Relaxed structures: amorphous Ta0.6Ge0.4O1.67N0.42 on 4H-SiC

The learned potential PET-MAD made the insulator by melting and quenching. DFT then relaxed each cell, the stacks only partly.

A periodic stack with two interfaces, and hydrogen caps where the channel is cut (C120Ge13H24N16O64Si120Ta20), relaxed in r2SCAN:
377
Lattice="9.2284 5.328 0 -9.2284 5.328 0 0 0 45.4956" pbc="T T T"
Si -4.666 2.72 0.002
Si -1.512 2.705 -0.001
Si 1.533 2.677 0.028
Si -3.09 5.297 0.013
Si 3.118 5.357 0.024
Si -4.609 7.989 0.013
Si -0.039 5.338 0.1
Si 6.185 5.358 0.113
C 1.548 9.744 0.502
C -3.086 1.833 0.591
C 0.005 1.764 0.616
C 3.072 1.785 0.627
C 1.548 4.459 0.624
C -3.065 7.104 0.58
C 0 7.119 0.623
C 3.068 7.113 0.642
C -1.555 4.446 0.689
C 4.627 4.439 0.656
C -4.64 4.47 0.673
C -1.51 9.777 0.677
Si -3.077 1.794 2.505
Si -0.001 1.77 2.509
Si 3.076 1.775 2.521
Si -4.621 4.445 2.529
Si -1.545 4.439 2.539
Si 1.543 4.443 2.519
Si 4.614 4.436 2.533
Si -3.073 7.103 2.498
Si 0.002 7.11 2.513
Si 3.071 7.107 2.517
Si -1.528 9.768 2.533
Si 1.541 9.757 2.473
C -1.538 0.888 3.142
C 1.538 0.888 3.142
C -6.152 3.552 3.142
C -3.076 3.552 3.142
C 0 3.552 3.142
C 3.076 3.552 3.142
C 6.152 3.552 3.142
C -4.614 6.216 3.142
C -1.538 6.216 3.142
C 1.538 6.216 3.142
C 4.614 6.216 3.142
C 0 8.88 3.142
Si -1.538 0.888 5.036
Si 1.538 0.888 5.036
Si -6.152 3.552 5.036
Si -3.076 3.552 5.036
Si 0 3.552 5.036
Si 3.076 3.552 5.036
Si 6.152 3.552 5.036
Si -4.614 6.216 5.036
Si -1.538 6.216 5.036
Si 1.538 6.216 5.036
Si 4.614 6.216 5.036
Si 0 8.88 5.036
C -3.076 1.776 5.666
C 0 1.776 5.666
C 3.076 1.776 5.666
C -7.69 4.44 5.666
C -4.614 4.44 5.666
C -1.538 4.44 5.666
C 1.538 4.44 5.666
C 4.614 4.44 5.666
C 7.69 4.44 5.666
C -3.076 7.104 5.666
C 0 7.104 5.666
C 3.076 7.104 5.666
Si -3.076 1.776 7.554
Si 0 1.776 7.554
Si 3.076 1.776 7.554
Si -7.69 4.44 7.554
Si -4.614 4.44 7.554
Si -1.538 4.44 7.554
Si 1.538 4.44 7.554
Si 4.614 4.44 7.554
Si 7.69 4.44 7.554
Si -3.076 7.104 7.554
Si 0 7.104 7.554
Si 3.076 7.104 7.554
C 0 0 8.178
C -4.614 2.664 8.178
C -1.538 2.664 8.178
C 1.538 2.664 8.178
C 4.614 2.664 8.178
C -6.152 5.328 8.178
C -3.076 5.328 8.178
C 0 5.328 8.178
C 3.076 5.328 8.178
C 6.152 5.328 8.178
C -1.538 7.992 8.178
C 1.538 7.992 8.178
Si 0 0 10.071
Si -4.614 2.664 10.071
Si -1.538 2.664 10.071
Si 1.538 2.664 10.071
Si 4.614 2.664 10.071
Si -6.152 5.328 10.071
Si -3.076 5.328 10.071
Si 0 5.328 10.071
Si 3.076 5.328 10.071
Si 6.152 5.328 10.071
Si -1.538 7.992 10.071
Si 1.538 7.992 10.071
C -3.076 1.776 10.702
C 0 1.776 10.702
C 3.076 1.776 10.702
C -7.69 4.44 10.702
C -4.614 4.44 10.702
C -1.538 4.44 10.702
C 1.538 4.44 10.702
C 4.614 4.44 10.702
C 7.69 4.44 10.702
C -3.076 7.104 10.702
C 0 7.104 10.702
C 3.076 7.104 10.702
H -3.076 1.776 11.772
H 0 1.776 11.772
H 3.076 1.776 11.772
H -7.69 4.44 11.772
H -4.614 4.44 11.772
H -1.538 4.44 11.772
H 1.538 4.44 11.772
H 4.614 4.44 11.772
H 7.69 4.44 11.772
H -3.076 7.104 11.772
H 0 7.104 11.772
H 3.076 7.104 11.772
H -3.076 1.776 15.632
H 0 1.776 15.632
H 3.076 1.776 15.632
H -7.69 4.44 15.632
H -4.614 4.44 15.632
H -1.538 4.44 15.632
H 1.538 4.44 15.632
H 4.614 4.44 15.632
H 7.69 4.44 15.632
H -3.076 7.104 15.632
H 0 7.104 15.632
H 3.076 7.104 15.632
C -3.076 1.776 16.702
C 0 1.776 16.702
C 3.076 1.776 16.702
C -7.69 4.44 16.702
C -4.614 4.44 16.702
C -1.538 4.44 16.702
C 1.538 4.44 16.702
C 4.614 4.44 16.702
C 7.69 4.44 16.702
C -3.076 7.104 16.702
C 0 7.104 16.702
C 3.076 7.104 16.702
Si 0 0 17.333
Si -4.614 2.664 17.333
Si -1.538 2.664 17.333
Si 1.538 2.664 17.333
Si 4.614 2.664 17.333
Si -6.152 5.328 17.333
Si -3.076 5.328 17.333
Si 0 5.328 17.333
Si 3.076 5.328 17.333
Si 6.152 5.328 17.333
Si -1.538 7.992 17.333
Si 1.538 7.992 17.333
C 0 0 19.227
C -4.614 2.664 19.227
C -1.538 2.664 19.227
C 1.538 2.664 19.227
C 4.614 2.664 19.227
C -6.152 5.328 19.227
C -3.076 5.328 19.227
C 0 5.328 19.227
C 3.076 5.328 19.227
C 6.152 5.328 19.227
C -1.538 7.992 19.227
C 1.538 7.992 19.227
Si -3.076 1.776 19.85
Si 0 1.776 19.85
Si 3.076 1.776 19.85
Si -7.69 4.44 19.85
Si -4.614 4.44 19.85
Si -1.538 4.44 19.85
Si 1.538 4.44 19.85
Si 4.614 4.44 19.85
Si 7.69 4.44 19.85
Si -3.076 7.104 19.85
Si 0 7.104 19.85
Si 3.076 7.104 19.85
C -3.076 1.776 21.738
C 0 1.776 21.738
C 3.076 1.776 21.738
C -7.69 4.44 21.738
C -4.614 4.44 21.738
C -1.538 4.44 21.738
C 1.538 4.44 21.738
C 4.614 4.44 21.738
C 7.69 4.44 21.738
C -3.076 7.104 21.738
C 0 7.104 21.738
C 3.076 7.104 21.738
Si -1.538 0.888 22.369
Si 1.538 0.888 22.369
Si -6.152 3.552 22.369
Si -3.076 3.552 22.369
Si 0 3.552 22.369
Si 3.076 3.552 22.369
Si 6.152 3.552 22.369
Si -4.614 6.216 22.369
Si -1.538 6.216 22.369
Si 1.538 6.216 22.369
Si 4.614 6.216 22.369
Si 0 8.88 22.369
C -1.538 0.888 24.262
C 1.538 0.888 24.262
C -6.152 3.552 24.262
C -3.076 3.552 24.262
C 0 3.552 24.262
C 3.076 3.552 24.262
C 6.152 3.552 24.262
C -4.614 6.216 24.262
C -1.538 6.216 24.262
C 1.538 6.216 24.262
C 4.614 6.216 24.262
C 0 8.88 24.262
Si -0.005 1.77 24.845
Si -3.079 1.777 24.891
Si -4.608 4.444 24.917
Si -1.54 4.437 24.901
Si 1.535 4.431 24.87
Si 4.624 4.432 24.886
Si -6.147 7.102 24.88
Si -3.076 7.11 24.938
Si 0.001 7.089 24.912
Si 3.071 7.11 24.881
Si -1.542 9.762 24.873
Si 1.537 9.762 24.893
C -0.017 1.752 26.688
C 1.543 4.391 26.743
C 3.062 7.11 26.749
C -1.541 9.754 26.734
C -1.539 4.417 26.798
C 4.636 4.426 26.761
C -4.597 4.452 26.844
C 0.003 7.045 26.82
C -6.147 7.087 26.751
C 6.144 7.104 26.788
C 1.532 9.749 26.796
C -3.071 7.122 26.878
Si 1.521 2.6 27.29
Si 3.083 5.303 27.291
Si 9.208 5.319 27.321
Si -1.526 2.634 27.36
Si 0.024 5.237 27.439
Si -6.161 5.335 27.395
Si 6.164 5.316 27.379
Si -1.491 8.008 27.44
Si 1.514 7.967 27.443
Si 4.6 7.99 27.409
Si 4.575 2.674 27.495
Si -3.039 5.341 27.489
O 1.343 2.408 28.933
O -1.369 2.487 29.027
N 3.088 5.403 28.979
O 6.291 5.373 29.021
O 9.129 5.363 28.98
O -6.267 5.492 29.029
O -1.188 8.175 29.04
O 0.055 4.945 29.075
O -2.878 5.394 29.114
O 4.457 7.955 29.051
N 4.306 2.829 29.179
N 1.526 7.918 29.208
Ge 3.06 7.074 29.691
Ge 7.659 6.109 29.9
Ge 0.224 3.428 30.134
Ta 3.618 4.089 30.327
Ta -7.236 6.304 30.432
Ta 0.036 8.54 30.536
Ta -1.997 5.599 30.833
O 0.12 1.689 31.001
O 1.923 3.46 30.987
O -7.838 4.721 31.035
O 8.101 4.727 31.223
O 3.56 6.295 31.201
O -2.377 1.52 31.318
O -0.866 4.145 31.335
O -0.992 7.155 31.338
O 4.718 4.213 31.919
O -3.254 5.533 32.012
O -6.078 6.441 31.999
O 1.334 7.803 31.989
Ta -1.102 0.962 32.675
Ta 4.4 5.848 32.885
O 3.927 7.68 33.331
O 0.771 1.254 33.502
O 6.247 5.907 33.477
O 2.511 5.574 33.672
Ta 2.048 7.671 33.685
O -1.428 2.518 33.813
Ta -6.665 6.347 33.768
N -1.007 10.047 34.04
O 1.726 9.599 34.112
O 2.948 2.718 34.402
O 0.275 7.087 34.42
O 4.556 4.679 34.605
Ta 6.462 4.479 34.886
O -1.675 5.301 34.867
Ge 2.61 4.346 35.013
Ta -0.957 3.652 35.182
Ge 0.332 9.834 35.237
O 0.862 4.003 35.293
O -5.705 5.56 35.291
O -2.624 7.951 35.3
Ta -1.009 7.031 35.735
O 2.514 7.687 35.681
O 6.867 5.454 36.385
O 0.718 0.432 36.453
O 2.97 5.032 36.602
N -0.114 8.665 36.629
N -1.78 3.102 36.898
Ge 3.152 6.761 36.94
O -3.666 5.35 37.132
Ta -5.521 5.584 37.145
O 4.873 7.285 37.142
O -0.912 5.935 37.282
O 2.93 1.927 37.44
Ge -2.122 4.699 37.734
Ta 6.436 6.608 37.859
Ta 0.422 9.981 38.096
N -6.671 4.316 38.17
N 2.716 6.872 38.686
O 7.785 4.934 38.755
N 5.211 5.296 39.035
O 0.883 1.07 39.083
O 2.343 3.844 39.239
O -5.067 6.254 39.241
Ta 2.463 1.964 39.388
O -2.123 2.112 39.367
O -2.828 7.819 39.423
N -2.353 4.92 39.516
Ta 3.377 5.35 39.745
Ge 6.521 4.211 39.85
Ta 2.451 8.535 39.821
O 0.625 8.837 39.752
Ge -3.46 6.291 40.041
Ge -2.087 3.413 40.523
O 2.927 6.871 41.149
O -0.454 3.254 41.162
O -5.948 4.164 41.195
O 2.635 1.859 41.313
O 3.987 4.374 41.279
N 6.658 4.369 41.624
N -3.31 3.13 41.709
O -3.922 6.051 41.682
O 1.239 5.133 41.915
Ta -4.397 4.291 42.56
Ge 2.194 6.363 42.738
Ta 0.177 3.745 42.862
Ta 4.85 4.446 42.931
Ge 3.009 1.843 43.021
Ge 7.703 4.454 43.092
N 4.471 2.725 43.742
O 1.534 7.673 43.735
N 1.562 2.674 43.758
O -6.063 5.541 43.783
N 3.355 5.451 43.791
O -0.089 10.578 43.775
O -1.224 2.872 43.886
O -4.916 2.955 43.907
O -3.202 5.091 43.921
N 6.298 5.288 43.922
O -1.441 8.164 43.852
O -0.104 5.277 43.972
Si 1.544 7.924 45.397
Si -0.005 10.65 45.448
Si -6.139 5.348 45.481
Si -1.521 8.014 45.486

A periodic stack with two interfaces, and hydrogen caps where the channel is cut (C120Ge13H24N16O64Si120Ta20), relaxed in r2SCAN:
377
Lattice="9.2284 5.328 0 -9.2284 5.328 0 0 0 45.157" pbc="T T T"
Si 1.574 2.64 0.049
Si -4.566 2.676 -0.002
Si -1.484 2.664 0.002
Si 0.01 5.319 0.04
Si -3.069 5.351 0.003
Si -4.596 7.981 0.011
Si 1.548 8.007 0.042
C -3.038 1.79 0.616
C -7.665 4.439 0.635
C -4.581 4.434 0.626
C -1.533 4.443 0.608
C 1.56 4.435 0.647
C 4.625 4.45 0.574
C -6.121 7.084 0.626
C -0.001 7.105 0.621
C 3.11 7.12 0.618
C -1.516 9.777 0.561
C 0.018 1.767 0.658
C -3.066 7.106 0.66
Si -3.067 1.78 2.512
Si 0 1.771 2.523
Si -7.685 4.441 2.514
Si -4.612 4.439 2.514
Si -1.538 4.44 2.514
Si 1.544 4.437 2.523
Si 4.613 4.441 2.498
Si 7.696 4.443 2.49
Si -6.147 7.097 2.513
Si -3.075 7.102 2.526
Si -0.004 7.103 2.516
Si 3.085 7.109 2.512
C -1.538 0.888 3.142
C 1.538 0.888 3.142
C -6.152 3.552 3.142
C -3.076 3.552 3.142
C 0 3.552 3.142
C 3.076 3.552 3.142
C 6.152 3.552 3.142
C -4.614 6.216 3.142
C -1.538 6.216 3.142
C 1.538 6.216 3.142
C 4.614 6.216 3.142
C 0 8.88 3.142
Si -1.538 0.888 5.036
Si 1.538 0.888 5.036
Si -6.152 3.552 5.036
Si -3.076 3.552 5.036
Si 0 3.552 5.036
Si 3.076 3.552 5.036
Si 6.152 3.552 5.036
Si -4.614 6.216 5.036
Si -1.538 6.216 5.036
Si 1.538 6.216 5.036
Si 4.614 6.216 5.036
Si 0 8.88 5.036
C -3.076 1.776 5.666
C 0 1.776 5.666
C 3.076 1.776 5.666
C -7.69 4.44 5.666
C -4.614 4.44 5.666
C -1.538 4.44 5.666
C 1.538 4.44 5.666
C 4.614 4.44 5.666
C 7.69 4.44 5.666
C -3.076 7.104 5.666
C 0 7.104 5.666
C 3.076 7.104 5.666
Si -3.076 1.776 7.554
Si 0 1.776 7.554
Si 3.076 1.776 7.554
Si -7.69 4.44 7.554
Si -4.614 4.44 7.554
Si -1.538 4.44 7.554
Si 1.538 4.44 7.554
Si 4.614 4.44 7.554
Si 7.69 4.44 7.554
Si -3.076 7.104 7.554
Si 0 7.104 7.554
Si 3.076 7.104 7.554
C 0 0 8.178
C -4.614 2.664 8.178
C -1.538 2.664 8.178
C 1.538 2.664 8.178
C 4.614 2.664 8.178
C -6.152 5.328 8.178
C -3.076 5.328 8.178
C 0 5.328 8.178
C 3.076 5.328 8.178
C 6.152 5.328 8.178
C -1.538 7.992 8.178
C 1.538 7.992 8.178
Si 0 0 10.071
Si -4.614 2.664 10.071
Si -1.538 2.664 10.071
Si 1.538 2.664 10.071
Si 4.614 2.664 10.071
Si -6.152 5.328 10.071
Si -3.076 5.328 10.071
Si 0 5.328 10.071
Si 3.076 5.328 10.071
Si 6.152 5.328 10.071
Si -1.538 7.992 10.071
Si 1.538 7.992 10.071
C -3.076 1.776 10.702
C 0 1.776 10.702
C 3.076 1.776 10.702
C -7.69 4.44 10.702
C -4.614 4.44 10.702
C -1.538 4.44 10.702
C 1.538 4.44 10.702
C 4.614 4.44 10.702
C 7.69 4.44 10.702
C -3.076 7.104 10.702
C 0 7.104 10.702
C 3.076 7.104 10.702
H -3.076 1.776 11.772
H 0 1.776 11.772
H 3.076 1.776 11.772
H -7.69 4.44 11.772
H -4.614 4.44 11.772
H -1.538 4.44 11.772
H 1.538 4.44 11.772
H 4.614 4.44 11.772
H 7.69 4.44 11.772
H -3.076 7.104 11.772
H 0 7.104 11.772
H 3.076 7.104 11.772
H -3.076 1.776 15.632
H 0 1.776 15.632
H 3.076 1.776 15.632
H -7.69 4.44 15.632
H -4.614 4.44 15.632
H -1.538 4.44 15.632
H 1.538 4.44 15.632
H 4.614 4.44 15.632
H 7.69 4.44 15.632
H -3.076 7.104 15.632
H 0 7.104 15.632
H 3.076 7.104 15.632
C -3.076 1.776 16.702
C 0 1.776 16.702
C 3.076 1.776 16.702
C -7.69 4.44 16.702
C -4.614 4.44 16.702
C -1.538 4.44 16.702
C 1.538 4.44 16.702
C 4.614 4.44 16.702
C 7.69 4.44 16.702
C -3.076 7.104 16.702
C 0 7.104 16.702
C 3.076 7.104 16.702
Si 0 0 17.333
Si -4.614 2.664 17.333
Si -1.538 2.664 17.333
Si 1.538 2.664 17.333
Si 4.614 2.664 17.333
Si -6.152 5.328 17.333
Si -3.076 5.328 17.333
Si 0 5.328 17.333
Si 3.076 5.328 17.333
Si 6.152 5.328 17.333
Si -1.538 7.992 17.333
Si 1.538 7.992 17.333
C 0 0 19.227
C -4.614 2.664 19.227
C -1.538 2.664 19.227
C 1.538 2.664 19.227
C 4.614 2.664 19.227
C -6.152 5.328 19.227
C -3.076 5.328 19.227
C 0 5.328 19.227
C 3.076 5.328 19.227
C 6.152 5.328 19.227
C -1.538 7.992 19.227
C 1.538 7.992 19.227
Si -3.076 1.776 19.85
Si 0 1.776 19.85
Si 3.076 1.776 19.85
Si -7.69 4.44 19.85
Si -4.614 4.44 19.85
Si -1.538 4.44 19.85
Si 1.538 4.44 19.85
Si 4.614 4.44 19.85
Si 7.69 4.44 19.85
Si -3.076 7.104 19.85
Si 0 7.104 19.85
Si 3.076 7.104 19.85
C -3.076 1.776 21.738
C 0 1.776 21.738
C 3.076 1.776 21.738
C -7.69 4.44 21.738
C -4.614 4.44 21.738
C -1.538 4.44 21.738
C 1.538 4.44 21.738
C 4.614 4.44 21.738
C 7.69 4.44 21.738
C -3.076 7.104 21.738
C 0 7.104 21.738
C 3.076 7.104 21.738
Si -1.538 0.888 22.369
Si 1.538 0.888 22.369
Si -6.152 3.552 22.369
Si -3.076 3.552 22.369
Si 0 3.552 22.369
Si 3.076 3.552 22.369
Si 6.152 3.552 22.369
Si -4.614 6.216 22.369
Si -1.538 6.216 22.369
Si 1.538 6.216 22.369
Si 4.614 6.216 22.369
Si 0 8.88 22.369
C -1.538 0.888 24.262
C 1.538 0.888 24.262
C -6.152 3.552 24.262
C -3.076 3.552 24.262
C 0 3.552 24.262
C 3.076 3.552 24.262
C 6.152 3.552 24.262
C -4.614 6.216 24.262
C -1.538 6.216 24.262
C 1.538 6.216 24.262
C 4.614 6.216 24.262
C 0 8.88 24.262
Si -0.003 1.777 24.892
Si 3.064 1.786 24.903
Si -7.688 4.443 24.903
Si -4.623 4.442 24.879
Si -1.541 4.434 24.883
Si 1.534 4.441 24.898
Si 4.617 4.436 24.924
Si -3.084 7.101 24.879
Si 0.006 7.097 24.893
Si 3.074 7.101 24.885
Si 6.147 7.099 24.881
Si -1.543 9.762 24.893
C 3.061 7.1 26.742
C -0.029 1.773 26.784
C 3.029 1.807 26.793
C -1.563 4.424 26.785
C 1.508 4.442 26.78
C 4.617 4.425 26.842
C -7.696 4.453 26.812
C -4.648 4.45 26.76
C -3.105 7.085 26.757
C -0.003 7.091 26.797
C 6.128 7.093 26.759
C -1.551 9.745 26.787
Si -3.116 5.309 27.338
Si 4.587 7.993 27.348
Si -1.583 2.638 27.375
Si 1.482 2.696 27.432
Si -0.022 5.31 27.407
Si 6.153 5.329 27.442
Si -6.169 5.373 27.433
Si -4.641 7.969 27.437
Si -1.562 7.957 27.352
Si 1.541 7.999 27.402
Si -0.015 10.646 27.389
Si 3.055 5.315 27.465
O -3.165 5.256 29.031
O 9.161 5.364 29.026
O -1.595 7.714 28.983
O 1.653 8.007 29.043
O -1.654 2.566 29.071
N -4.693 2.709 29.084
O 1.253 2.884 29.076
O -0.251 5.205 29.09
N 2.981 5.356 29.133
O 6.349 5.444 29.081
O -6.1 5.54 29.057
O -4.621 7.799 29.061
Ge 3.002 7.01 29.647
Ge 7.805 6.011 29.929
Ge -4.894 6.383 30.12
Ta -1.693 6.364 30.285
Ta -3.588 3.538 30.43
Ta 0.095 3.609 30.414
O -0.407 1.864 31.045
O -1.757 4.393 30.967
O -3.284 6.86 31.112
N -4.934 4.666 31.226
O -0.242 6.897 31.307
O 2.971 7.099 31.416
O 7.672 5.08 31.461
O -5.877 7.083 31.485
O 5.679 7.336 31.57
O 0.912 4.238 31.945
O 4.473 4.595 32.009
Ge 4.338 6.352 32.21
O 0.94 9.396 32.178
Ta -6.427 5.02 32.523
Ge 0.335 7.807 32.671
Ta -0.414 0.54 32.785
O 1.404 1.007 32.948
Ta 4.095 2.955 32.852
O -1.485 2.081 33.449
O 1.435 6.727 33.58
O -1.069 7.877 33.646
O 2.983 8.912 33.678
O 2.648 3.501 33.813
O -5.312 6.07 33.806
O 4.18 6.6 33.915
Ta 1.114 4.743 34.065
O -0.776 4.953 34.062
O -3.74 8.296 34.078
O 8.457 4.964 34.326
Ta -1.645 3.356 34.749
O -3.338 4.209 34.739
Ta -2.098 8.892 34.948
Ta 2.91 7.499 35.1
Ge -4.696 5.212 35.242
O 0.362 3.235 35.322
N 1.981 5.586 35.617
O 6.351 5.14 35.864
N -5.864 4.165 36.108
O 1.304 8.082 36.256
N -1.828 2.297 36.449
O -4.275 6.492 36.36
O 4.234 6.98 36.437
O -1.79 7.977 36.389
O 0.534 0.348 36.767
O 3.776 3.675 36.81
Ta -0.013 2.151 37.077
Ge 2.424 4.757 37.16
Ta 5.807 6.343 37.182
Ta -7.136 4.752 37.443
O 1.262 3.558 37.779
Ge 1.237 7.301 37.835
Ta -4.958 7.476 37.804
N -6.452 6.377 38.224
N 2.462 6.065 38.443
O -0.345 6.827 38.375
O 5.518 4.885 38.48
O -3.317 2.217 38.681
O -3.381 7.152 38.836
N 1.941 8.684 38.828
N -0.408 2.129 38.985
O -1.869 4.469 39.136
Ta -1.81 6.274 39.35
O 3.457 3.356 39.566
Ge -2.042 2.716 39.802
Ta 1.438 2.514 39.867
Ge 4.749 4.537 40.035
Ta 2.887 7.321 40.118
N 4.385 6.135 40.849
O 7.26 6.406 40.917
N 1.633 1.144 41.005
O -5.768 3.486 41.087
O 5.78 3.592 41.134
O 0.526 3.701 41.075
O -1.611 6.733 41.109
O 1.519 6.601 41.158
N -3.045 3.345 41.313
O -4.212 6.099 41.294
Ta 5.893 6.783 42.052
Ta -4.462 4.463 42.174
Ta -3.125 7.448 42.268
Ge 0.167 3.514 42.805
Ge -7.524 6.128 42.751
Ge 1.477 6.282 42.872
N -6.063 5.237 43.401
N 0.098 5.239 43.436
N 1.544 2.542 43.48
O -1.348 2.73 43.48
O -4.383 2.764 43.488
O -8.996 5.373 43.492
O -3.172 5.448 43.505
O 2.951 5.488 43.496
O 6.123 5.546 43.504
O -4.477 7.933 43.53
O -1.742 7.926 43.517
O 1.483 7.889 43.559
Si -9.178 5.332 45.121
Si -6.107 5.294 45.125
Si 3.079 5.344 45.148
Si 6.172 5.356 45.135
Si -1.551 7.987 45.148
